Relaxed structures: amorphous Zr61La24Hf15 oxynitride with 48% N

A learned potential made each cell by melting and quenching, and DFT then relaxed it at 0 K.

A cell of the glass, with its volume free (Hf6La10N30O32Zr25), relaxed in r2SCAN+rVV10:
103
Lattice="11.4233 0 0 0 11.4233 0 0 0 11.4233" pbc="T T T"
O 0.796 10.734 0.009
La 0.4 5.429 0.077
Zr 3.052 2.789 0.442
La 8.175 7.097 0.376
O 8.073 4.214 0.503
N 6.858 9.77 0.611
Zr 10.346 10.5 0.705
La 4.685 10.838 0.841
Zr 4.344 6.128 0.899
N 4.508 4.092 1.206
La 1.64 8.556 1.423
N 1.411 3.642 1.489
N 9.458 2.313 1.651
O 3.462 1.343 2.006
O 9.674 5.87 1.968
O 0.68 6.577 2.252
N 10.822 8.943 2.254
O 9.012 10.923 2.304
N 0.448 0.446 2.528
Zr 0.116 2.448 2.529
Zr 8.597 4.23 2.472
O 3.516 7.126 2.546
Zr 7.255 9.803 2.548
O 6.776 5.365 2.626
O 7.908 7.926 2.892
O 6.697 0.494 3.115
N 5.14 9.79 3.116
Zr 8.6 1.298 3.274
La 5.203 3.233 3.38
Zr 10.348 7.217 3.379
La 1.981 5.184 3.51
Zr 2.297 0.564 3.603
O 7.44 2.963 3.659
N 1.885 9.718 3.718
Zr 11.196 10.255 3.769
N 10.096 3.124 4.135
N 1.447 2.405 4.24
Zr 3.705 8.604 4.182
Zr 6.913 6.493 4.267
O 9.796 0.36 4.659
O 4.202 1.408 4.661
Hf 5.418 11.165 4.699
O 0.155 5.927 4.846
N 8.878 6.213 4.813
O 3.642 4.343 5.007
O 5.253 7.427 5.09
N 10.041 8.97 5.139
O 6.088 4.911 5.287
O 1.048 0.15 5.55
Zr 11.168 1.794 5.579
Zr 10.059 4.631 5.613
N 2.56 7.098 5.626
N 4.039 10.025 5.732
N 7.008 10.612 5.861
Zr 4.266 5.986 6.225
Hf 8.989 10.596 6.197
La 2.914 2.57 6.328
Zr 9.071 7.629 6.568
La 1.776 9.59 6.628
N 0.15 3.464 6.715
Hf 1.098 6.145 6.796
La 6.682 3.458 7.031
O 8.839 3.911 7.001
O 9.854 0.811 7.135
O 7.133 7.208 7.082
N 10.353 6.341 7.441
O 4.936 1.842 7.541
La 5.486 9.381 7.516
N 2.306 4.748 7.64
O 5.06 4.874 7.814
N 9.339 9.502 7.955
O 1.278 7.611 8.152
N 4.244 7.131 8.454
O 3.143 9.866 8.566
N 0.989 1.108 8.734
Zr 0.659 3.085 8.762
Zr 10.553 11.368 8.815
Zr 9.331 4.936 8.855
Hf 6.256 6.551 8.92
O 0.498 9.907 8.888
N 7.321 4.747 9.156
Hf 3.494 5.001 9.256
O 6.058 10.903 9.288
Zr 10.671 8.062 9.426
Zr 5.225 1.365 9.465
Hf 2.715 8.005 9.622
O 7.126 8.247 9.566
N 10.325 3.355 9.82
Zr 2.087 11.105 9.915
O 4.529 3.387 9.993
O 1.959 3.779 10.209
Zr 7.772 10.064 10.203
N 9.881 6.328 10.271
N 9.369 0.285 10.512
N 6.885 2.038 10.541
N 3.571 0.934 10.665
O 0.83 7.78 10.708
Zr 6.31 4.057 10.938
N 2.92 6.263 10.901
N 9.552 9.027 10.935
Zr 8.924 2.266 11.029
N 5.878 6.188 10.993
O 3.207 9.379 11.134

A cell of the glass, with its volume free (Hf6La9N29O32Zr25), relaxed in r2SCAN+rVV10:
101
Lattice="11.2646 0 0 0 11.2646 0 0 0 11.2646" pbc="T T T"
N 8.405 3.963 0.06
Zr 10.043 5.035 0.13
O 2.783 3.548 0.422
O 0.333 8.902 0.369
O 9.508 7.093 0.526
Hf 9.503 11.149 0.59
O 5.471 1.555 0.663
Zr 7.779 8.338 0.825
Zr 7.193 2.773 1.116
O 2.908 9.861 1.198
N 0.222 0.518 1.362
Zr 4.725 8.651 1.532
N 6.205 10.024 1.482
La 5.003 5.382 1.55
Zr 1.496 5.341 1.74
La 3.162 1.267 1.78
O 8.878 1.463 1.936
N 9.092 9.547 1.896
Zr 10.802 2.451 1.956
N 6.38 7.287 2.102
Zr 10.623 7.977 2.145
N 10.858 4.673 2.214
N 6.626 4.035 2.645
N 1.355 7.145 2.64
Zr 2.101 9.216 2.91
O 1.388 2.479 3.036
N 3.112 4.968 3.08
N 3.91 8.318 3.409
N 9.429 6.818 3.469
O 0.116 9.395 3.566
La 7.585 10.825 3.577
Zr 7.42 6.72 3.841
N 2.633 11.067 3.765
N 4.341 2.318 4.08
O 9.953 2.687 4.156
Zr 10.041 4.868 4.32
Zr 3.17 6.58 4.346
La 0.455 0.408 4.461
Zr 6.083 3.381 4.497
Zr 2.606 3.467 4.451
O 5.601 10.752 4.734
O 7.598 8.497 4.819
O 7.984 5.017 4.967
O 9.403 11.078 5.003
O 5.22 6.432 5.138
Zr 3.877 0.454 5.179
O 7.165 1.841 5.177
O 0.613 4.001 5.473
La 10.054 8.569 5.456
O 1.777 7.5 5.65
O 2.285 1.758 5.806
La 5.432 8.751 5.843
Zr 9.186 1.756 5.914
N 2.931 5.032 5.956
N 10.306 6.118 6.123
O 0.73 9.973 6.282
O 5.573 3.75 6.483
Zr 1.001 5.769 6.718
N 3.648 10.282 6.833
N 10.934 1.371 7.088
N 8.711 3.359 7.132
Hf 1.15 2.69 7.155
Zr 8.644 5.33 7.212
Zr 4.592 5.46 7.208
Hf 2.205 8.878 7.186
Zr 6.579 2.132 7.411
N 8.056 0.718 7.683
O 6.769 8.811 7.781
N 9.862 9.208 7.87
O 6.665 5.82 7.971
N 4.049 7.512 7.996
Hf 11.195 10.805 8.068
O 4.863 1.301 8.152
O 0.658 4.366 8.239
O 1.274 7.2 8.298
Zr 8.154 10.099 8.466
O 2.159 2.263 8.82
Hf 3.576 11.102 8.818
N 1.691 10.005 8.935
N 3.578 4.922 9.027
O 6.766 3.151 9.094
N 9.24 5.568 9.281
Zr 5.586 8.141 9.291
La 9.329 2.344 9.361
Zr 2.793 6.619 9.706
La 10.629 7.77 9.69
N 4.986 10.025 9.827
Zr 7.226 5.12 9.91
La 4.429 2.821 9.992
N 10.563 11.228 9.999
Hf 1.415 3.777 10.156
N 7.937 9.691 10.496
O 6.745 6.991 10.571
O 2.923 0.611 10.689
O 7.962 1.092 10.931
N 1.095 5.774 10.884
Zr 1.179 10.668 11.032
N 11.042 3.108 11.094
O 4.104 7.362 11.133
Zr 6.297 11.059 11.056
O 5.861 4.155 11.235

A cell of the glass, with its volume free (Hf6La10N30O32Zr25), relaxed in r2SCAN+rVV10:
103
Lattice="11.5748 0 0 0 11.5748 0 0 0 11.5748" pbc="T T T"
N 10.519 6.034 0.142
La 5.33 5.709 0.665
O 0.96 3.529 0.894
N 1.706 6.629 0.934
Zr 2.69 8.474 0.854
N 4.451 10.3 0.935
Hf 8.702 6.789 1.035
La 9.676 10.385 1.015
O 4.108 1.791 1.109
O 7.377 10.232 1.217
Hf 5.931 8.864 1.502
Zr 2.87 0.029 1.669
O 10.912 0.842 1.836
Zr 2.934 3.316 1.752
O 9.66 3.504 1.791
La 6.202 0.709 1.915
N 6.897 6.993 1.921
O 4.219 7.575 1.872
N 1.744 9.888 1.964
Zr 0.065 6.146 2.069
Zr 11.558 2.621 2.552
N 1.901 1.842 2.763
O 4.09 4.601 2.829
N 9.647 6.847 2.813
O 6.407 2.889 2.912
O 8.406 0.922 3.092
N 10.198 9.832 3.302
O 0.572 4.604 3.355
N 4.024 0.192 3.616
Zr 8.42 3.035 3.565
O 0.657 7.52 3.551
O 6.163 9.08 3.574
La 3.116 6.656 3.854
Zr 7.263 6.913 3.937
Zr 10.215 0.16 3.99
Zr 1.318 9.556 3.964
Hf 5.66 4.318 4.238
N 7.657 4.934 4.22
N 10.428 2.58 4.431
Zr 10.275 8.151 4.361
O 5.368 6.345 4.47
Hf 4.729 10.085 4.525
N 0.742 11.464 4.601
Zr 2.418 1.176 4.719
N 3.071 8.966 4.984
Hf 0.268 4.153 5.38
O 7.741 2.373 5.473
O 8.463 7.887 5.5
O 1.951 5.552 5.646
N 1.874 2.952 5.808
N 0.046 8.976 5.758
N 4.872 3.687 5.978
N 9.893 11.544 6.085
N 5.526 10.812 6.255
O 10.866 5.698 6.449
Zr 9.423 1.903 6.509
N 2.378 0.387 6.661
La 5.853 1.708 6.697
Zr 0.37 10.78 6.655
La 7.746 10.2 6.911
Zr 3.221 4.439 6.955
La 1.293 7.383 7.108
N 11.094 2.973 7.159
Zr 8.541 6.689 7.303
Zr 3.59 10.4 7.429
Zr 1.404 1.988 7.642
O 8.022 0.985 7.821
N 1.694 9.602 7.968
N 3.295 6.205 8.051
N 8.632 4.727 8.191
N 6.823 7.188 8.171
Zr 10.646 4.594 8.309
O 4.69 9.037 8.519
N 2.569 3.267 8.657
N 9.433 7.904 8.663
O 0.435 0.396 8.81
O 6.078 2.533 8.928
Zr 4.872 7.089 8.948
O 0.25 6.321 9.089
N 3.653 11.411 9.241
N 7.13 10.312 9.306
Zr 7.085 4.25 9.47
Zr 7.621 0.819 9.843
Zr 7.584 8.428 9.813
Hf 1.684 10.468 9.818
O 5.417 5.259 9.94
N 11.012 3.606 10.104
Zr 10.774 7.683 10.226
La 4.075 2.038 10.259
Zr 5.002 10.21 10.345
O 2.947 9.031 10.54
O 8.09 2.853 10.6
La 1.602 4.983 10.569
O 0.06 9.439 10.717
O 9.291 0.378 10.846
La 11.397 1.403 10.896
N 5.795 8.078 10.936
O 5.955 0.578 10.966
O 1.921 0.459 11.338
O 7.811 5.327 11.325
O 9.037 8.348 11.384
Zr 9.573 4.125 11.456
O 3.545 4.117 11.552

A cell of the glass, with its volume free (Hf6La10N28O31Zr23), relaxed in r2SCAN+rVV10:
98
Lattice="11.3111 0 0 0 11.3111 0 0 0 11.3111" pbc="T T T"
N 3.228 1.111 0.089
O 8.892 0.467 0.311
N 8.845 4.935 0.346
Hf 5.043 2.354 0.437
Zr 8.988 2.727 0.43
O 5.293 6.122 0.437
O 9.428 8.568 0.485
Zr 4.682 10.659 0.611
N 1.485 3.672 0.763
Zr 10.781 11.105 0.826
O 2.66 6.525 0.902
O 0.899 9.415 0.911
N 6.514 9.773 0.942
O 11.097 6.552 1.038
La 7.061 7.621 1.616
N 0.219 1.391 1.715
O 5.472 3.885 1.727
Zr 2.614 8.416 1.881
O 5.349 0.88 1.951
Zr 10.721 8.429 2.246
Zr 4.234 5.504 2.307
La 7.568 0.046 2.413
Hf 1.577 2.715 2.58
N 8.546 2.661 2.551
La 9.998 5.048 2.644
N 4.465 7.577 2.589
O 3.657 10.12 2.588
O 9.951 10.335 2.676
O 9.244 7.488 3.173
O 2.811 4.344 3.261
O 7.771 5.54 3.34
N 1.187 7.975 3.364
Zr 6.865 3.722 3.565
Zr 4.383 0.472 3.806
N 0.154 3.468 3.778
O 2.705 1.615 3.965
La 10.013 1.565 4.045
O 6.055 10.442 4.061
N 5.179 5.13 4.163
Zr 4.774 8.756 4.183
N 5.431 2.176 4.449
O 6.527 7.888 4.79
Zr 3.91 3.556 4.929
Hf 8.49 6.699 4.962
O 8.127 0.586 5.055
Zr 1.682 7.387 5.335
N 10.075 5.463 5.41
N 7.678 3.497 5.45
O 3.797 10.621 5.452
N 3.744 7.63 5.645
Zr 0.402 4.094 5.682
O 9.193 8.397 5.873
Hf 5.264 6.124 5.997
Zr 6.808 1.85 6.093
La 7.524 9.891 6.062
O 2.231 3.106 6.165
O 10.751 2.511 6.463
La 2.246 0.848 6.557
O 1.464 5.716 6.631
O 7.289 6.16 6.61
N 4.43 4.493 6.696
N 0.85 8.394 6.824
La 8.797 4.308 7.35
N 5.013 1.688 7.632
Zr 10.265 8.624 7.615
La 4.157 9.086 7.619
N 8.021 1.945 7.903
O 9.434 10.379 7.954
N 6.646 9.144 8.128
Zr 3.403 3.908 8.402
Zr 1.188 6.714 8.445
La 10.252 1.216 8.476
N 4.999 6.801 8.497
O 9.269 7.027 8.47
Zr 7.026 7.177 8.531
N 2.721 10.725 8.551
N 2.094 2.257 8.859
O 7.104 4.511 8.974
Hf 6.44 2.38 9.106
O 2.6 8.032 9.105
Zr 3.823 0.989 9.283
O 0.058 8.356 9.471
N 2.528 5.478 9.588
O 11.209 5.691 9.714
N 4.653 3.375 9.982
Zr 1.604 9.72 10.072
La 7.611 10.219 10.15
Zr 3.967 6.853 10.22
N 0.352 0.052 10.263
N 5.693 0.512 10.339
O 10.482 2.614 10.281
N 7.487 7.075 10.54
Zr 9.609 6.821 10.655
Zr 1.289 1.975 10.789
Zr 6.851 4.917 10.923
N 7.084 2.728 11.121
O 3.453 9.078 11.237
Hf 1.219 5.433 11.299

A cell of the glass, with its volume free (Hf6La10N30O32Zr25), relaxed in r2SCAN+rVV10:
103
Lattice="11.3969 0 0 0 11.3969 0 0 0 11.3969" pbc="T T T"
Zr 1.051 0.821 0.014
O 10.242 4.71 0.047
O 9.064 8.178 0.083
N 4.321 3.726 0.161
N 1.04 2.944 0.5
Zr 10.692 9.288 0.583
Hf 2.493 4.363 0.664
Hf 1.792 7.542 0.922
O 6.813 4.762 0.951
O 5.588 10.796 1.077
N 3.148 9.019 1.303
O 9.97 1.625 1.413
Zr 10.774 3.404 1.712
La 8.347 6.299 1.793
Zr 5.208 4.007 1.985
N 0.98 0.294 2.051
O 6.573 2.364 2.065
Zr 5.071 8.187 2.064
N 4.883 6.182 2.196
O 0.463 8.499 2.19
O 9.601 10.247 2.187
O 1.288 5.933 2.302
O 7.163 8.369 2.253
O 8.991 4.084 2.476
O 3.006 3.716 2.587
Zr 5.789 0.569 2.684
Hf 10.549 0.422 3.172
Zr 2.047 1.777 3.221
N 3.908 0.814 3.315
La 2.395 10.013 3.336
N 0.335 3.167 3.468
O 7.248 5.589 3.702
Hf 0.12 7.062 3.718
Zr 8.452 9.142 3.73
N 9.518 7.303 3.779
Zr 7.648 3.489 3.902
O 6.885 10.675 3.949
O 5.379 3.932 4.105
N 4.415 8.463 4.076
O 9.328 1.845 4.217
Zr 2.031 4.581 4.316
Zr 5.232 6.001 4.469
N 0.836 0.298 4.689
O 6.684 1.747 4.671
N 1.075 8.405 4.948
N 9.63 10.555 4.911
N 2.366 2.755 5.234
Zr 10.594 3.424 5.222
N 0.21 5.44 5.185
N 3.324 5.853 5.272
Hf 8.258 6.335 5.435
Zr 5.596 9.562 5.431
Zr 8.108 0.507 5.457
N 8.699 4.154 5.529
N 7.42 8.32 5.495
La 4.63 2.182 5.804
Zr 0.017 9.903 5.943
Zr 2.817 7.672 6.019
O 4.505 11.193 6.032
N 6.323 5.79 6.268
Zr 1.422 1.297 6.472
O 7.065 10.614 6.732
O 11.085 2.25 6.795
Zr 11.241 6.593 7.032
N 4.425 8.666 6.971
O 8.29 1.482 7.227
N 9.158 6.606 7.252
N 1.414 10.659 7.345
Zr 8.373 8.855 7.461
N 10.576 8.874 7.585
O 3.142 1.329 7.668
Zr 5.647 7.099 7.712
N 1.675 7.487 7.714
La 7.715 3.857 7.767
Zr 3.511 10.522 7.851
O 5.768 2.38 8.042
Zr 6.748 0.553 8.491
N 0.08 5.434 8.694
N 4.273 5.983 8.749
O 8.397 10.405 8.846
La 10.004 0.771 8.856
N 7.167 7.924 8.895
Zr 0.843 9.217 9.078
Zr 2.298 6.154 9.205
O 5.033 11.057 9.317
O 9.583 3.033 9.369
O 0.673 1.778 9.507
N 2.844 9.431 9.526
La 3.845 2.337 9.648
La 9.357 6.456 9.735
O 2.178 4.153 9.844
O 7.509 4.97 9.78
Zr 0.056 3.715 9.9
N 7.552 1.001 10.23
N 11.241 10.641 10.549
La 5.475 6.021 10.785
N 0.497 7.899 10.801
La 7.33 9.732 10.876
O 3.012 0.55 11.118
Hf 3.962 10.08 11.075
O 2.883 6.234 11.244
O 5.375 8.432 11.283
La 8.036 2.924 11.377

A cell of the glass, with its volume free (Hf6La9N29O32Zr25), relaxed in r2SCAN+rVV10:
101
Lattice="11.4011 0 0 0 11.4011 0 0 0 11.4011" pbc="T T T"
Zr 7.527 3.591 0.095
O 9.242 5.071 0.109
Zr 10.982 9.129 0.447
Hf 9.222 0.524 0.54
Zr 3.898 2.26 0.582
Zr 2.702 5.253 0.94
La 3.46 10.213 1.046
Zr 0.752 1.14 1.121
N 6.5 5.371 1.087
Zr 8.227 6.567 1.167
N 8.35 2.297 1.412
N 7.777 10.544 1.514
N 0.658 5.502 1.723
N 10.765 10.902 1.713
N 9.86 7.932 1.809
N 2.654 3.298 1.864
N 4.495 0.971 2.08
O 3.678 6.522 2.114
N 11.18 2.55 2.246
O 1.723 0.116 2.747
La 6.735 0.911 2.781
O 9.117 5.399 2.914
Zr 5.629 6.209 2.921
Zr 9.458 3.317 2.971
Zr 10.878 6.71 3.049
N 7.254 7.458 3
O 3.705 9.074 2.972
Zr 8.245 9.314 3.047
Hf 1.097 3.869 3.196
O 0.889 8.339 3.17
Zr 0.145 10.244 3.527
Hf 3.265 1.309 3.758
Hf 2.679 7.434 3.926
O 8.405 2.167 4.23
N 6.808 10.339 4.207
O 9.699 9.889 4.35
O 10.85 4.037 4.516
N 6.275 5.237 4.503
N 2.083 5.473 4.493
O 1.766 2.515 4.59
Zr 4.946 9.54 4.624
O 4.612 7.395 4.657
Hf 8.053 6.348 4.821
O 10.068 6.939 4.899
N 3.619 11.098 4.948
N 4.436 2.391 5.163
O 0.512 11.1 5.38
La 6.718 3.175 5.483
O 2.307 8.542 5.58
Zr 2.974 3.998 5.781
La 11.289 2.035 6.107
O 7.384 7.694 6.117
O 8.309 4.893 6.228
La 8.06 9.96 6.435
Zr 2.026 10.342 6.376
La 11.166 5.611 6.554
Zr 4.575 0.666 6.665
N 5.167 9.827 6.741
La 5.151 6.794 6.899
O 2.547 0.877 7.024
O 1.364 3.866 7.02
N 6.315 1.746 7.378
N 3.876 4.854 7.425
O 10.132 3.544 7.53
N 9.278 0.521 7.781
O 9.878 9.203 7.87
O 1.357 6.551 8.053
Zr 8.314 4.753 8.248
O 0.376 1.32 8.343
O 9.6 6.216 8.438
O 1.314 10.124 8.399
Zr 7.646 1.082 8.783
N 6.449 5.471 8.799
Hf 5.019 9.799 8.793
N 4.279 0.22 8.865
La 5.135 3.352 8.909
O 3.879 8.055 8.915
O 7.059 10.065 8.862
Zr 10.656 10.898 8.868
Zr 2.181 4.782 8.956
Zr 2.34 0.886 9.194
O 2.891 2.779 9.207
Zr 10.543 2.68 9.385
Zr 9.288 8.003 9.386
Zr 1.715 7.931 9.523
N 8.335 3.026 9.568
N 0.4 4.138 9.966
N 11.033 7.597 10.327
N 9.585 9.96 10.544
N 2.024 6.285 10.627
La 5.414 6.667 10.581
O 7.577 0.469 10.717
N 10.84 1.077 10.767
O 3.896 4.538 10.826
N 7.702 7.713 10.862
O 5.275 9.345 10.953
Zr 7.28 9.79 11.034
O 5.784 2.645 11.136
Zr 11.238 5.672 11.149
N 2.518 0.868 11.333
O 1.57 9.265 11.274
